Relaxed point defects in SnTe2Sr (P-3m1)

Each is one defect in a periodic cell, named by the atoms that it adds and removes. Nearby atoms may have rearranged, and its site needn't be the most stable one. Unless it was free, the lattice is the bulk crystal's, which may come from another functional.

One Sr vacancy (Sn21Sr20Te42), relaxed in r2SCAN:
83
Lattice="9.2619 8.021 0 -11.5774 4.0105 0 -4.6309 0 22.7152" pbc="T T T"
Sn -7.026 3.979 0.035
Sn -2.359 4.038 0.031
Sn 2.276 3.956 0.041
Sn -0.055 7.982 0.025
Sn 4.579 8.027 0.039
Sn 9.167 7.995 0.008
Te -2.302 6.621 1.745
Te -7.015 6.712 1.739
Te 6.98 6.724 1.747
Te -4.636 2.674 1.773
Te 0.014 2.679 1.791
Te 2.328 6.704 1.777
Te 0.02 10.682 1.78
Sn -2.364 1.283 3.621
Sn -0.064 5.321 3.602
Sn 4.511 5.264 3.643
Sn -9.298 5.357 3.62
Sn 2.269 9.352 3.613
Sn -4.572 5.306 3.666
Sn -2.371 9.456 3.665
Te -11.589 3.935 5.311
Te 2.381 4.037 5.319
Te -2.387 4.073 5.295
Te -6.899 4.016 5.4
Te -4.614 8.024 5.386
Te 4.64 8.007 5.392
Te -0.001 8.057 5.391
Sr -9.262 2.749 7.458
Sr -4.55 2.658 7.462
Sr -2.257 6.648 7.456
Sr 2.277 6.645 7.457
Sr -6.992 6.676 7.456
Sr -4.604 10.755 7.462
Te -2.322 1.326 9.407
Te -9.213 5.339 9.409
Te -4.611 5.363 9.367
Te 0.016 5.384 9.405
Te -6.928 9.359 9.368
Te -2.305 9.361 9.368
Te 2.332 9.363 9.355
Sr -6.933 4.018 11.338
Sr -2.264 3.995 11.293
Sr 2.299 3.998 11.297
Sr -11.556 4.056 11.294
Sr -4.614 8.027 11.348
Sr 0.023 8.017 11.337
Sr 4.656 8.036 11.337
Te -9.245 2.679 13.338
Te -4.605 2.688 13.345
Te 0.019 2.679 13.35
Te -6.927 6.697 13.341
Te -2.303 6.682 13.337
Te 2.342 6.685 13.341
Te -4.604 10.7 13.337
Sr -6.924 1.342 15.272
Sr -2.293 1.341 15.277
Sr -9.243 5.35 15.28
Sr -4.614 5.355 15.281
Sr 0.021 5.356 15.277
Sr -6.924 9.364 15.279
Sr -2.292 9.362 15.264
Te -11.56 3.993 17.329
Te -6.924 4.007 17.323
Te -2.296 4.018 17.324
Te -9.244 8.026 17.289
Te -4.586 8.038 17.328
Te 0.012 8.044 17.318
Te 4.664 8.033 17.323
Sn -4.665 2.65 19.149
Sn -9.306 2.656 19.12
Sn -11.606 6.69 19.133
Sn -6.983 6.66 19.143
Sn -2.362 6.672 19.13
Sn 2.274 6.672 19.142
Sn -4.674 10.683 19.135
Te -6.927 1.299 20.896
Te 0.029 5.347 20.924
Te -13.859 5.374 20.901
Te -9.25 5.364 20.922
Te -4.652 5.367 20.889
Te -6.95 9.353 20.925
Te -2.307 9.359 20.924
Sn -9.336 7.992 22.708
